Relaxed crystal structures

Sc2MnFe3 (R-3m), relaxed in r2SCAN:
{"group": "R-3m", "cell": {"a": 5.028, "c": 12.269}, "sites": [["Sc", "6c", 0, 0, 0.3768], ["Mn", "3a", 0, 0, 0], ["Fe", "9d", 0.5, 0, 0.5]]}
